Relaxed structures from a DFT study of these cases:
- a 2-atom W cluster on Si(100)-(2×1), with one OH and one H on each dimer, and every OH on the same side of the row
- a single W adatom on Si(100)-(2×1), with one OH and one H on each dimer, and every OH on the same side of the row
- a 3-atom W cluster on Si(100)-(2×1), with one OH and one H on each dimer, and every OH on the same side of the row

They can include metastable forms and reference structures, such as a clean host or a free molecule. Learned potentials proposed many of the starting structures, and made any amorphous part.

A slab (H24O4Si56W), relaxed in r2SCAN+rVV10 with the first 32 atoms held:
85
Lattice="10.8715 0 0 0 10.8715 0 0 0 29.5" pbc="T T F"
H 0.806 0.806 2.006
H 6.239 0.804 2
H 1.912 1.912 2.006
H 7.35 1.914 2
H 3.524 3.524 2.006
H 8.957 3.522 2
H 4.63 4.63 2.006
H 10.068 4.632 2
H 0.804 6.239 2
H 6.242 6.242 2.006
H 7.348 7.348 2.006
H 1.914 7.35 2
H 3.522 8.957 2
H 8.959 8.959 2.006
H 4.632 10.068 2
H 10.066 10.066 2.006
Si 0 0 2.928
Si 5.436 0 2.928
Si 2.718 2.718 2.928
Si 8.154 2.718 2.928
Si 0 5.436 2.928
Si 5.436 5.436 2.928
Si 2.718 8.154 2.928
Si 8.154 8.154 2.928
Si 4.077 1.359 4.287
Si 9.513 1.359 4.287
Si 1.359 4.077 4.287
Si 6.795 4.077 4.287
Si 4.077 6.795 4.287
Si 9.513 6.795 4.287
Si 1.359 9.513 4.287
Si 6.795 9.513 4.287
Si 2.715 0.004 5.628
Si 10.845 2.746 5.647
Si 2.718 5.435 5.627
Si 5.426 8.165 5.646
Si 8.156 10.87 5.626
Si 5.46 2.697 5.663
Si 8.168 5.425 5.662
Si 0.017 8.13 5.662
Si 1.349 1.369 6.922
Si 4.092 4.101 6.942
Si 9.484 9.493 6.946
Si 6.789 6.806 6.954
Si 4.062 9.53 6.991
Si 6.861 1.354 7.052
Si 9.513 4.082 7.088
Si 1.361 6.733 7.052
Si 2.716 2.731 8.228
Si 10.864 10.864 8.223
Si 5.421 5.481 8.297
Si 8.098 8.177 8.314
Si 5.442 0.042 8.386
Si 2.676 8.149 8.386
Si 8.176 2.715 8.497
Si 0.001 5.424 8.506
Si 4.115 1.507 9.624
Si 1.207 9.47 9.635
Si 9.597 1.26 9.732
Si 1.444 3.993 9.748
Si 6.734 4.143 9.733
Si 9.438 6.863 9.746
Si 4.167 6.791 9.838
Si 6.789 9.417 9.878
W 3.95 9.645 9.886
Si 2.336 0.379 10.714
Si 0.57 2.132 10.945
Si 4.953 3.24 10.967
Si 3.215 4.942 10.985
Si 7.736 5.843 10.989
Si 10.341 8.647 10.984
Si 8.634 10.386 11.008
Si 6.025 7.539 11.108
H 4.23 9.355 11.555
H 5.303 2.845 12.364
H 8.158 5.413 12.356
H 10.751 8.288 12.375
O 8.232 -0.001 12.539
O 0.137 2.41 12.523
O 2.66 5.235 12.527
O 5.748 7.72 12.728
H 8.819 0.645 12.944
H 5.198 8.487 12.932
H 0.667 3.056 13.001
H 3.252 5.733 13.099

A slab (H24O4Si56W), relaxed in r2SCAN+rVV10 with the first 32 atoms held:
85
Lattice="10.8715 0 0 0 10.8715 0 0 0 29.5" pbc="T T F"
H 0.806 0.806 2.006
H 6.239 0.804 2
H 1.912 1.912 2.006
H 7.35 1.914 2
H 3.524 3.524 2.006
H 8.957 3.522 2
H 4.63 4.63 2.006
H 10.068 4.632 2
H 0.804 6.239 2
H 6.242 6.242 2.006
H 7.348 7.348 2.006
H 1.914 7.35 2
H 3.522 8.957 2
H 8.959 8.959 2.006
H 4.632 10.068 2
H 10.066 10.066 2.006
Si 0 0 2.928
Si 5.436 0 2.928
Si 2.718 2.718 2.928
Si 8.154 2.718 2.928
Si 0 5.436 2.928
Si 5.436 5.436 2.928
Si 2.718 8.154 2.928
Si 8.154 8.154 2.928
Si 4.077 1.359 4.287
Si 9.513 1.359 4.287
Si 1.359 4.077 4.287
Si 6.795 4.077 4.287
Si 4.077 6.795 4.287
Si 9.513 6.795 4.287
Si 1.359 9.513 4.287
Si 6.795 9.513 4.287
Si 8.146 0.022 5.64
Si 5.471 2.691 5.641
Si 2.705 5.444 5.639
Si 8.169 5.417 5.644
Si 0.015 8.144 5.639
Si 5.411 8.167 5.637
Si 2.727 10.87 5.648
Si 10.84 2.737 5.656
Si 4.104 4.077 6.92
Si 6.79 6.791 6.931
Si 9.522 9.528 6.944
Si 1.354 1.378 6.957
Si 1.354 6.792 7.044
Si 4.071 9.514 7.05
Si 6.838 1.377 7.073
Si 9.472 4.058 7.094
Si 2.734 2.756 8.236
Si 8.149 8.157 8.243
Si 0.009 0.021 8.289
Si 5.46 5.399 8.253
Si 10.798 5.49 8.432
Si 2.71 8.144 8.431
Si 5.515 10.826 8.405
Si 8.133 2.722 8.558
Si 3.944 1.173 9.564
Si 1.467 4.208 9.611
Si 4.16 6.739 9.646
Si 9.377 6.848 9.747
Si 6.877 9.44 9.746
Si 1.213 9.455 9.712
Si 9.605 1.295 9.795
Si 6.641 4.117 9.827
Si 2.292 0.245 10.859
Si 5.89 7.663 10.925
W 2.694 2.67 10.982
Si 7.591 5.939 10.958
Si 10.305 8.605 10.963
Si 8.648 10.365 10.975
Si 3.121 5.218 11.066
Si 0.408 2.01 11.328
Si 4.947 3.513 11.396
H 7.985 5.608 12.36
O 2.483 6.008 12.37
O 5.25 8.038 12.418
H 10.716 8.239 12.35
O 8.167 10.779 12.506
H 2.961 6.808 12.621
H 2.639 3.023 12.674
H 5.511 3.958 12.709
O 10.511 1.722 12.782
H 8.788 0.518 12.932
H 5.779 8.602 12.99
H 0.199 1.933 13.54

A slab (H24O4Si56W), relaxed in PBEsol with the first 32 atoms held:
85
Lattice="10.8715 0 0 0 10.8715 0 0 0 29.5" pbc="T T F"
H 0.806 0.806 2.006
H 6.239 0.804 2
H 1.912 1.912 2.006
H 7.35 1.914 2
H 3.524 3.524 2.006
H 8.957 3.522 2
H 4.63 4.63 2.006
H 10.068 4.632 2
H 0.804 6.239 2
H 6.242 6.242 2.006
H 7.348 7.348 2.006
H 1.914 7.35 2
H 3.522 8.957 2
H 8.959 8.959 2.006
H 4.632 10.068 2
H 10.066 10.066 2.006
Si 0 0 2.928
Si 5.436 0 2.928
Si 2.718 2.718 2.928
Si 8.154 2.718 2.928
Si 0 5.436 2.928
Si 5.436 5.436 2.928
Si 2.718 8.154 2.928
Si 8.154 8.154 2.928
Si 4.077 1.359 4.287
Si 9.513 1.359 4.287
Si 1.359 4.077 4.287
Si 6.795 4.077 4.287
Si 4.077 6.795 4.287
Si 9.513 6.795 4.287
Si 1.359 9.513 4.287
Si 6.795 9.513 4.287
Si 8.147 0.021 5.637
Si 5.472 2.689 5.636
Si 2.704 5.446 5.635
Si 8.168 5.419 5.642
Si 0.015 8.145 5.638
Si 5.409 8.168 5.635
Si 2.728 10.868 5.644
Si 10.841 2.735 5.652
Si 1.362 1.381 6.948
Si 4.11 4.084 6.907
Si 6.791 6.799 6.929
Si 9.526 9.532 6.943
Si 1.353 6.791 7.039
Si 4.071 9.513 7.048
Si 6.838 1.375 7.065
Si 9.47 4.055 7.082
Si 2.734 2.772 8.219
Si 5.465 5.399 8.246
Si 8.149 8.165 8.246
Si 0.019 0.028 8.281
Si 10.785 5.496 8.418
Si 2.717 8.135 8.422
Si 5.523 10.815 8.396
Si 8.133 2.721 8.54
Si 3.937 1.172 9.531
Si 1.468 4.228 9.591
Si 4.148 6.718 9.643
Si 9.366 6.842 9.741
Si 1.209 9.438 9.687
Si 9.607 1.305 9.771
Si 6.641 4.101 9.805
Si 6.877 9.441 9.757
Si 2.231 0.274 10.816
W 2.686 2.677 10.943
Si 7.575 5.927 10.939
Si 5.882 7.649 10.91
Si 10.298 8.606 10.942
Si 8.664 10.376 10.963
Si 3.136 5.195 11.088
Si 0.394 2.047 11.298
Si 4.95 3.476 11.356
H 10.723 8.243 12.338
H 7.967 5.597 12.355
O 2.553 5.997 12.421
O 5.234 8.012 12.414
O 8.242 10.822 12.51
H 2.663 3.028 12.644
H 3.074 6.794 12.639
H 5.518 3.933 12.679
O 10.48 1.774 12.761
H 8.894 0.594 12.872
H 5.779 8.571 12.994
H 0.178 1.991 13.524

A slab (H24O4Si56W), relaxed in rev-vdW-DF2 with the first 32 atoms held:
85
Lattice="10.8715 0 0 0 10.8715 0 0 0 29.5" pbc="T T F"
H 0.806 0.806 2.006
H 6.239 0.804 2
H 1.912 1.912 2.006
H 7.35 1.914 2
H 3.524 3.524 2.006
H 8.957 3.522 2
H 4.63 4.63 2.006
H 10.068 4.632 2
H 0.804 6.239 2
H 6.242 6.242 2.006
H 7.348 7.348 2.006
H 1.914 7.35 2
H 3.522 8.957 2
H 8.959 8.959 2.006
H 4.632 10.068 2
H 10.066 10.066 2.006
Si 0 0 2.928
Si 5.436 0 2.928
Si 2.718 2.718 2.928
Si 8.154 2.718 2.928
Si 0 5.436 2.928
Si 5.436 5.436 2.928
Si 2.718 8.154 2.928
Si 8.154 8.154 2.928
Si 4.077 1.359 4.287
Si 9.513 1.359 4.287
Si 1.359 4.077 4.287
Si 6.795 4.077 4.287
Si 4.077 6.795 4.287
Si 9.513 6.795 4.287
Si 1.359 9.513 4.287
Si 6.795 9.513 4.287
Si 8.148 0.022 5.65
Si 2.706 5.444 5.65
Si 0.014 8.146 5.65
Si 5.412 8.166 5.648
Si 2.726 -0.001 5.658
Si 5.47 2.692 5.651
Si 10.84 2.736 5.666
Si 8.168 5.418 5.655
Si 4.105 4.078 6.94
Si 1.352 1.377 6.977
Si 6.789 6.79 6.953
Si 9.523 9.53 6.966
Si 6.841 1.379 7.088
Si 9.47 4.057 7.11
Si 1.355 6.794 7.061
Si 4.071 9.514 7.066
Si 0.009 0.024 8.323
Si 2.736 2.752 8.263
Si 5.46 5.396 8.286
Si 8.152 8.155 8.274
Si 5.519 10.825 8.425
Si 10.795 5.492 8.453
Si 2.711 8.146 8.457
Si 8.133 2.722 8.585
Si 3.938 1.165 9.592
Si 1.468 4.211 9.643
Si 4.155 6.738 9.684
Si 1.214 9.454 9.747
Si 9.602 1.3 9.835
Si 9.379 6.845 9.786
Si 6.873 9.441 9.78
Si 6.641 4.111 9.867
Si 2.293 0.235 10.924
W 2.694 2.671 11.034
Si 7.593 5.934 11.005
Si 5.887 7.665 10.967
Si 10.309 8.602 11.012
Si 8.643 10.365 11.018
Si 3.122 5.222 11.122
Si 0.39 2.035 11.381
Si 4.959 3.495 11.454
H 7.995 5.601 12.416
O 2.467 6.024 12.43
H 10.727 8.228 12.405
O 5.229 8.054 12.466
O 8.146 10.783 12.558
H 2.652 2.998 12.745
H 2.957 6.828 12.687
O 10.48 1.741 12.847
H 5.531 3.965 12.767
H 8.774 0.529 12.988
H 5.764 8.624 13.044
H 0.165 1.96 13.617

A slab (H24O4Si56W2), relaxed in r2SCAN+rVV10 with the first 32 atoms held:
86
Lattice="10.8715 0 0 0 10.8715 0 0 0 29.5" pbc="T T F"
H 0.806 0.806 2.006
H 6.239 0.804 2
H 1.912 1.912 2.006
H 7.35 1.914 2
H 3.524 3.524 2.006
H 8.957 3.522 2
H 4.63 4.63 2.006
H 10.068 4.632 2
H 0.804 6.239 2
H 6.242 6.242 2.006
H 7.348 7.348 2.006
H 1.914 7.35 2
H 3.522 8.957 2
H 8.959 8.959 2.006
H 4.632 10.068 2
H 10.066 10.066 2.006
Si 0 0 2.928
Si 5.436 0 2.928
Si 2.718 2.718 2.928
Si 8.154 2.718 2.928
Si 0 5.436 2.928
Si 5.436 5.436 2.928
Si 2.718 8.154 2.928
Si 8.154 8.154 2.928
Si 4.077 1.359 4.287
Si 9.513 1.359 4.287
Si 1.359 4.077 4.287
Si 6.795 4.077 4.287
Si 4.077 6.795 4.287
Si 9.513 6.795 4.287
Si 1.359 9.513 4.287
Si 6.795 9.513 4.287
Si 5.471 2.706 5.643
Si 10.868 2.723 5.619
Si 8.159 5.431 5.631
Si 2.687 5.46 5.645
Si 5.41 8.185 5.647
Si 0.021 8.139 5.66
Si 2.735 10.835 5.657
Si 8.15 10.867 5.664
Si 1.328 1.326 6.924
Si 4.091 4.096 6.907
Si 6.792 6.817 6.925
Si 9.533 4.087 6.993
Si 9.512 9.484 6.987
Si 6.788 1.334 7.076
Si 1.362 6.808 7.092
Si 4.071 9.497 7.107
Si 2.792 2.635 8.162
Si 5.34 5.564 8.236
Si 10.799 0.047 8.312
Si 8.18 8.066 8.317
Si 8.116 2.804 8.366
Si 0.004 5.393 8.446
Si 2.679 8.175 8.539
Si 5.466 10.841 8.487
Si 1.498 3.937 9.564
Si 6.511 4.121 9.573
Si 4.035 1.388 9.718
Si 6.911 9.44 9.744
Si 4.075 6.743 9.824
Si 9.414 6.685 9.84
Si 1.221 9.599 9.795
Si 9.573 1.231 9.963
W 8.929 3.685 10.482
Si 0.615 2.199 10.865
Si 3.176 4.828 10.945
Si 2.296 0.468 11.017
Si 7.445 5.859 11.025
Si 5.894 7.745 10.993
Si 10.351 8.535 11.035
Si 4.89 3.102 11.071
Si 8.664 10.264 11.115
O 10.616 3.151 12.019
W 7.181 3.614 12.021
H 2.707 0.099 12.403
H 0.238 3.873 12.439
O 2.409 5.139 12.397
H 10.798 8.177 12.414
O 5.433 8.182 12.522
O 8.139 10.597 12.645
H 7.94 0.66 12.845
H 6.009 8.813 12.968
H 2.931 5.543 13.096
H 7.542 2.446 13.276
H 7.971 4.399 13.335

A slab (H24O4Si56W2), relaxed in r2SCAN+rVV10 with the first 32 atoms held:
86
Lattice="10.8715 0 0 0 10.8715 0 0 0 29.5" pbc="T T F"
H 0.806 0.806 2.006
H 6.239 0.804 2
H 1.912 1.912 2.006
H 7.35 1.914 2
H 3.524 3.524 2.006
H 8.957 3.522 2
H 4.63 4.63 2.006
H 10.068 4.632 2
H 0.804 6.239 2
H 6.242 6.242 2.006
H 7.348 7.348 2.006
H 1.914 7.35 2
H 3.522 8.957 2
H 8.959 8.959 2.006
H 4.632 10.068 2
H 10.066 10.066 2.006
Si 0 0 2.928
Si 5.436 0 2.928
Si 2.718 2.718 2.928
Si 8.154 2.718 2.928
Si 0 5.436 2.928
Si 5.436 5.436 2.928
Si 2.718 8.154 2.928
Si 8.154 8.154 2.928
Si 4.077 1.359 4.287
Si 9.513 1.359 4.287
Si 1.359 4.077 4.287
Si 6.795 4.077 4.287
Si 4.077 6.795 4.287
Si 9.513 6.795 4.287
Si 1.359 9.513 4.287
Si 6.795 9.513 4.287
Si 8.15 0 5.62
Si 5.438 2.704 5.629
Si 8.172 5.411 5.642
Si 2.685 5.461 5.644
Si 5.414 8.186 5.644
Si 0.009 2.721 5.661
Si 0.03 8.133 5.659
Si 2.736 10.858 5.662
Si 4.041 4.062 6.915
Si 6.79 6.797 6.907
Si 9.531 9.53 6.932
Si 6.782 1.328 6.995
Si 1.389 1.366 6.991
Si 9.557 4.099 7.067
Si 1.371 6.795 7.104
Si 4.07 9.516 7.088
Si 5.324 5.509 8.183
Si 8.21 8.106 8.214
Si 10.833 0.053 8.293
Si 2.783 2.71 8.342
Si 8.083 2.766 8.323
Si 0.036 5.409 8.508
Si 2.699 8.194 8.514
Si 5.483 10.859 8.469
Si 6.746 4.341 9.544
Si 4.135 6.767 9.735
Si 9.474 6.833 9.729
Si 6.907 9.379 9.671
Si 4.167 1.454 9.833
Si 1.42 3.973 9.812
Si 1.276 9.636 9.785
Si 9.646 1.29 9.913
W 7.177 1.901 10.396
Si 8.699 10.281 10.902
Si 2.331 0.5 11.03
Si 5.01 3.41 11.01
Si 3.158 5.004 10.988
Si 5.99 7.603 10.954
Si 10.411 8.57 11.019
Si 0.589 2.166 11.123
Si 7.773 5.934 11.068
W 7.263 3.608 11.979
O 7.71 0.215 12.065
H 2.691 0.05 12.407
O 5.364 8.012 12.442
H 10.792 8.17 12.405
O 2.734 5.488 12.508
H 8.122 0.811 12.712
O 0.196 2.512 12.681
H 10.182 2.886 12.842
H 3.328 6.118 12.931
H 5.935 8.5 13.041
H 6.447 2.75 13.231
H 8.413 3.118 13.215

A slab (H24O4Si56W2), relaxed in r2SCAN+rVV10 with the first 32 atoms held:
86
Lattice="10.8715 0 0 0 10.8715 0 0 0 29.5" pbc="T T F"
H 0.806 0.806 2.006
H 6.239 0.804 2
H 1.912 1.912 2.006
H 7.35 1.914 2
H 3.524 3.524 2.006
H 8.957 3.522 2
H 4.63 4.63 2.006
H 10.068 4.632 2
H 0.804 6.239 2
H 6.242 6.242 2.006
H 7.348 7.348 2.006
H 1.914 7.35 2
H 3.522 8.957 2
H 8.959 8.959 2.006
H 4.632 10.068 2
H 10.066 10.066 2.006
Si 0 0 2.928
Si 5.436 0 2.928
Si 2.718 2.718 2.928
Si 8.154 2.718 2.928
Si 0 5.436 2.928
Si 5.436 5.436 2.928
Si 2.718 8.154 2.928
Si 8.154 8.154 2.928
Si 4.077 1.359 4.287
Si 9.513 1.359 4.287
Si 1.359 4.077 4.287
Si 6.795 4.077 4.287
Si 4.077 6.795 4.287
Si 9.513 6.795 4.287
Si 1.359 9.513 4.287
Si 6.795 9.513 4.287
Si 5.459 2.695 5.613
Si 10.857 2.721 5.644
Si 8.174 5.407 5.648
Si 2.691 5.467 5.644
Si 5.42 8.195 5.642
Si 8.152 10.864 5.638
Si 0.019 8.148 5.66
Si 2.737 10.843 5.67
Si 4.09 4.076 6.89
Si 6.812 6.826 6.91
Si 1.321 1.326 6.958
Si 6.783 1.33 7.001
Si 9.525 9.521 6.982
Si 9.501 4.037 7.072
Si 1.375 6.827 7.087
Si 4.115 9.53 7.109
Si 2.796 2.651 8.18
Si 5.361 5.541 8.184
Si 8.201 8.1 8.291
Si 10.777 0.069 8.372
Si 8.004 2.765 8.395
Si 0.022 5.388 8.422
Si 5.517 0.009 8.512
Si 2.722 8.214 8.507
Si 1.514 3.975 9.586
Si 4.132 1.519 9.746
Si 6.7 4.424 9.667
Si 4.111 6.757 9.766
Si 9.544 6.79 9.762
Si 6.996 9.454 9.78
Si 1.328 9.666 9.774
Si 9.56 1.153 10.146
W 7.442 2.386 10.778
Si 0.61 2.275 10.911
Si 3.215 4.874 10.946
Si 2.352 0.576 11.008
Si 5.907 7.741 10.967
Si 10.602 8.452 11.005
Si 5.054 3.299 11.061
Si 7.69 6.105 11.095
W 8.959 4.047 11.209
Si 8.857 10.043 11.211
H 7.28 1.365 12.202
O 10.794 3.228 12.212
H 0.2 7.958 12.333
H 2.699 0.2 12.41
O 2.441 5.171 12.404
O 5.401 8.148 12.492
H 0.534 3.878 12.6
H 8.427 3.987 12.8
O 8.397 10.108 12.8
H 7.941 0.083 12.964
H 6.037 8.66 13.005
H 2.951 5.618 13.087

A slab (H24O4Si56W2, net moment 2 μB), relaxed in r2SCAN+rVV10 with the first 32 atoms held:
86
Lattice="10.8715 0 0 0 10.8715 0 0 0 29.5" pbc="T T F"
H 0.806 0.806 2.006
H 6.239 0.804 2
H 1.912 1.912 2.006
H 7.35 1.914 2
H 3.524 3.524 2.006
H 8.957 3.522 2
H 4.63 4.63 2.006
H 10.068 4.632 2
H 0.804 6.239 2
H 6.242 6.242 2.006
H 7.348 7.348 2.006
H 1.914 7.35 2
H 3.522 8.957 2
H 8.959 8.959 2.006
H 4.632 10.068 2
H 10.066 10.066 2.006
Si 0 0 2.928
Si 5.436 0 2.928
Si 2.718 2.718 2.928
Si 8.154 2.718 2.928
Si 0 5.436 2.928
Si 5.436 5.436 2.928
Si 2.718 8.154 2.928
Si 8.154 8.154 2.928
Si 4.077 1.359 4.287
Si 9.513 1.359 4.287
Si 1.359 4.077 4.287
Si 6.795 4.077 4.287
Si 4.077 6.795 4.287
Si 9.513 6.795 4.287
Si 1.359 9.513 4.287
Si 6.795 9.513 4.287
Si 5.458 2.716 5.628
Si 10.858 2.713 5.629
Si 2.711 5.459 5.631
Si 2.715 10.85 5.621
Si 8.16 5.442 5.655
Si 10.87 8.149 5.681
Si 5.436 8.162 5.652
Si 8.149 10.87 5.652
Si 1.336 1.321 6.939
Si 4.092 4.094 6.925
Si 6.817 1.381 7.022
Si 9.504 4.052 7.016
Si 6.818 6.829 7.011
Si 4.038 9.493 7.014
Si 9.46 9.49 7.033
Si 1.414 6.822 7.059
Si 2.744 2.683 8.195
Si 5.358 0.058 8.3
Si 0.108 5.331 8.329
Si 5.436 5.458 8.273
Si 10.86 10.842 8.315
Si 8.159 2.728 8.445
Si 8.133 8.148 8.468
Si 2.757 8.167 8.512
Si 4.013 1.415 9.692
Si 9.606 1.37 9.744
Si 1.471 3.958 9.662
Si 6.731 4.136 9.695
Si 9.653 6.662 9.661
Si 4.182 6.739 9.799
Si 1.299 9.552 9.783
Si 6.493 9.646 9.833
Si 2.244 0.497 10.947
Si 4.95 3.194 10.907
Si 3.217 4.886 10.92
Si 8.355 10.668 10.881
Si 0.554 2.241 10.98
Si 7.936 5.647 11.002
W 8.233 8.175 11.091
Si 10.745 8.243 11.121
Si 5.733 7.5 11.449
H 0.744 7.483 12.078
H 8.402 4.926 12.23
H 2.661 0.165 12.343
H 5.312 2.806 12.305
W 6.676 9.624 12.301
O 0.164 2.76 12.502
O 2.654 5.161 12.46
O 5.229 6.485 12.719
H 0.72 3.47 12.844
H 3.312 5.641 12.983
H 5.827 6.49 13.475
O 6.326 10.009 14.122
H 6.804 9.75 14.914

A slab (H24O4Si56W2, net moment 2 μB), relaxed in PBEsol with the first 32 atoms held:
86
Lattice="10.8715 0 0 0 10.8715 0 0 0 29.5" pbc="T T F"
H 0.806 0.806 2.006
H 6.239 0.804 2
H 1.912 1.912 2.006
H 7.35 1.914 2
H 3.524 3.524 2.006
H 8.957 3.522 2
H 4.63 4.63 2.006
H 10.068 4.632 2
H 0.804 6.239 2
H 6.242 6.242 2.006
H 7.348 7.348 2.006
H 1.914 7.35 2
H 3.522 8.957 2
H 8.959 8.959 2.006
H 4.632 10.068 2
H 10.066 10.066 2.006
Si 0 0 2.928
Si 5.436 0 2.928
Si 2.718 2.718 2.928
Si 8.154 2.718 2.928
Si 0 5.436 2.928
Si 5.436 5.436 2.928
Si 2.718 8.154 2.928
Si 8.154 8.154 2.928
Si 4.077 1.359 4.287
Si 9.513 1.359 4.287
Si 1.359 4.077 4.287
Si 6.795 4.077 4.287
Si 4.077 6.795 4.287
Si 9.513 6.795 4.287
Si 1.359 9.513 4.287
Si 6.795 9.513 4.287
Si 5.459 2.715 5.626
Si 10.858 2.714 5.625
Si 2.709 5.459 5.629
Si 5.436 8.161 5.647
Si 2.715 10.851 5.616
Si 8.152 10.868 5.646
Si 8.16 5.443 5.651
Si 10.868 8.15 5.68
Si 1.336 1.321 6.932
Si 4.091 4.094 6.92
Si 6.826 1.381 7.014
Si 9.503 4.05 7.007
Si 6.823 6.833 7.001
Si 4.034 9.489 7.004
Si 9.453 9.488 7.031
Si 1.416 6.825 7.055
Si 2.75 2.675 8.188
Si 5.363 0.053 8.279
Si 0.113 5.322 8.315
Si 5.441 5.459 8.259
Si 10.861 10.842 8.303
Si 8.163 2.726 8.437
Si 2.76 8.165 8.505
Si 8.124 8.152 8.465
Si 9.653 6.651 9.647
Si 4.021 1.401 9.679
Si 9.612 1.37 9.733
Si 1.471 3.95 9.654
Si 6.732 4.133 9.677
Si 4.192 6.742 9.783
Si 1.294 9.546 9.765
Si 6.426 9.592 9.83
Si 8.353 10.631 10.821
Si 2.246 0.487 10.922
Si 4.951 3.19 10.877
Si 3.227 4.882 10.893
Si 0.568 2.227 10.972
Si 7.924 5.641 10.995
W 8.223 8.157 11.058
Si 10.725 8.257 11.1
Si 5.737 7.486 11.444
H 0.724 7.519 12.091
H 8.408 4.896 12.217
H 2.661 0.154 12.331
H 5.313 2.808 12.289
W 6.697 9.611 12.287
O 0.197 2.74 12.51
O 2.705 5.178 12.451
O 5.205 6.486 12.73
H 0.768 3.462 12.833
H 3.417 5.667 12.925
H 5.807 6.503 13.496
O 6.419 10.024 14.109
H 6.934 9.753 14.887

A slab (H24O4Si56W2, net moment 2 μB), relaxed in rev-vdW-DF2 with the first 32 atoms held:
86
Lattice="10.8715 0 0 0 10.8715 0 0 0 29.5" pbc="T T F"
H 0.806 0.806 2.006
H 6.239 0.804 2
H 1.912 1.912 2.006
H 7.35 1.914 2
H 3.524 3.524 2.006
H 8.957 3.522 2
H 4.63 4.63 2.006
H 10.068 4.632 2
H 0.804 6.239 2
H 6.242 6.242 2.006
H 7.348 7.348 2.006
H 1.914 7.35 2
H 3.522 8.957 2
H 8.959 8.959 2.006
H 4.632 10.068 2
H 10.066 10.066 2.006
Si 0 0 2.928
Si 5.436 0 2.928
Si 2.718 2.718 2.928
Si 8.154 2.718 2.928
Si 0 5.436 2.928
Si 5.436 5.436 2.928
Si 2.718 8.154 2.928
Si 8.154 8.154 2.928
Si 4.077 1.359 4.287
Si 9.513 1.359 4.287
Si 1.359 4.077 4.287
Si 6.795 4.077 4.287
Si 4.077 6.795 4.287
Si 9.513 6.795 4.287
Si 1.359 9.513 4.287
Si 6.795 9.513 4.287
Si 5.457 2.719 5.638
Si 10.858 2.713 5.639
Si 2.713 5.458 5.642
Si 2.714 10.851 5.63
Si 8.157 5.446 5.665
Si 5.436 8.162 5.662
Si 10.867 8.151 5.692
Si 8.15 10.869 5.662
Si 1.336 1.321 6.958
Si 6.821 1.386 7.036
Si 4.095 4.098 6.951
Si 9.502 4.054 7.03
Si 6.818 6.832 7.034
Si 4.037 9.493 7.031
Si 1.417 6.827 7.073
Si 9.455 9.488 7.058
Si 2.747 2.68 8.224
Si 5.359 0.063 8.32
Si 0.112 5.331 8.345
Si 5.439 5.463 8.312
Si 10.858 10.843 8.342
Si 8.155 2.736 8.47
Si 8.129 8.147 8.505
Si 2.754 8.172 8.539
Si 4.017 1.412 9.732
Si 1.466 3.958 9.693
Si 6.736 4.14 9.743
Si 9.662 6.658 9.7
Si 9.604 1.379 9.772
Si 4.174 6.747 9.839
Si 1.293 9.551 9.821
Si 6.463 9.636 9.875
Si 8.344 10.684 10.926
Si 2.245 0.494 10.994
Si 0.551 2.244 11.024
Si 4.952 3.193 10.957
Si 3.209 4.887 10.961
Si 7.965 5.63 11.065
W 8.212 8.173 11.135
Si 10.739 8.247 11.174
Si 5.695 7.521 11.514
H 0.746 7.489 12.14
H 8.477 4.871 12.265
H 2.666 0.156 12.398
H 5.314 2.798 12.363
W 6.671 9.637 12.364
O 2.625 5.163 12.51
O 0.149 2.773 12.555
O 5.199 6.482 12.789
H 0.716 3.488 12.9
H 3.29 5.65 13.04
H 5.801 6.492 13.555
O 6.355 10.027 14.199
H 6.846 9.742 14.987

A slab (H24O4Si56W3, net moment 2 μB), relaxed in r2SCAN+rVV10 with the first 32 atoms held:
87
Lattice="10.8715 0 0 0 10.8715 0 0 0 29.5" pbc="T T F"
H 0.806 0.806 2.006
H 6.239 0.804 2
H 1.912 1.912 2.006
H 7.35 1.914 2
H 3.524 3.524 2.006
H 8.957 3.522 2
H 4.63 4.63 2.006
H 10.068 4.632 2
H 0.804 6.239 2
H 6.242 6.242 2.006
H 7.348 7.348 2.006
H 1.914 7.35 2
H 3.522 8.957 2
H 8.959 8.959 2.006
H 4.632 10.068 2
H 10.066 10.066 2.006
Si 0 0 2.928
Si 5.436 0 2.928
Si 2.718 2.718 2.928
Si 8.154 2.718 2.928
Si 0 5.436 2.928
Si 5.436 5.436 2.928
Si 2.718 8.154 2.928
Si 8.154 8.154 2.928
Si 4.077 1.359 4.287
Si 9.513 1.359 4.287
Si 1.359 4.077 4.287
Si 6.795 4.077 4.287
Si 4.077 6.795 4.287
Si 9.513 6.795 4.287
Si 1.359 9.513 4.287
Si 6.795 9.513 4.287
Si 8.133 0.015 5.646
Si 5.45 2.699 5.644
Si 10.85 2.741 5.636
Si 8.168 5.43 5.647
Si 2.699 5.455 5.638
Si 0.015 8.129 5.642
Si 2.747 10.848 5.639
Si 5.424 8.174 5.651
Si 1.366 1.363 6.908
Si 4.072 4.082 6.932
Si 9.504 9.496 6.936
Si 6.798 6.802 6.96
Si 6.788 1.355 7.068
Si 9.507 4.08 7.059
Si 1.366 6.796 7.062
Si 4.085 9.515 7.078
Si 2.712 2.714 8.25
Si 0.033 10.845 8.209
Si 5.441 5.423 8.262
Si 8.135 8.18 8.314
Si 8.146 2.722 8.443
Si 0.017 5.419 8.447
Si 5.434 0.01 8.484
Si 2.729 8.143 8.456
Si 9.595 1.289 9.638
Si 4.009 1.442 9.735
Si 1.407 3.992 9.744
Si 6.734 4.123 9.733
Si 4.118 6.71 9.728
Si 9.484 6.845 9.721
Si 1.324 9.578 9.706
Si 6.818 9.46 9.797
Si 2.222 0.499 10.936
Si 0.47 2.167 10.924
Si 8.714 10.364 10.859
Si 4.925 3.233 10.957
Si 3.189 4.931 10.957
Si 7.622 5.92 10.959
Si 5.898 7.623 10.974
Si 10.431 8.691 10.983
H 2.563 0.131 12.344
W 9.617 6.662 12.315
O 10.679 2.426 12.446
H 5.288 2.857 12.358
O 2.634 5.341 12.474
O 8.532 10.856 12.519
O 5.673 7.849 12.589
H 9.032 0.788 12.74
H 3.156 5.99 12.956
H 0.351 2.891 13.09
W 7.472 7.261 13.272
W 9.222 8.84 13.273
H 8.675 5.883 13.778
H 10.427 7.571 13.816
H 7.64 8.848 14.316
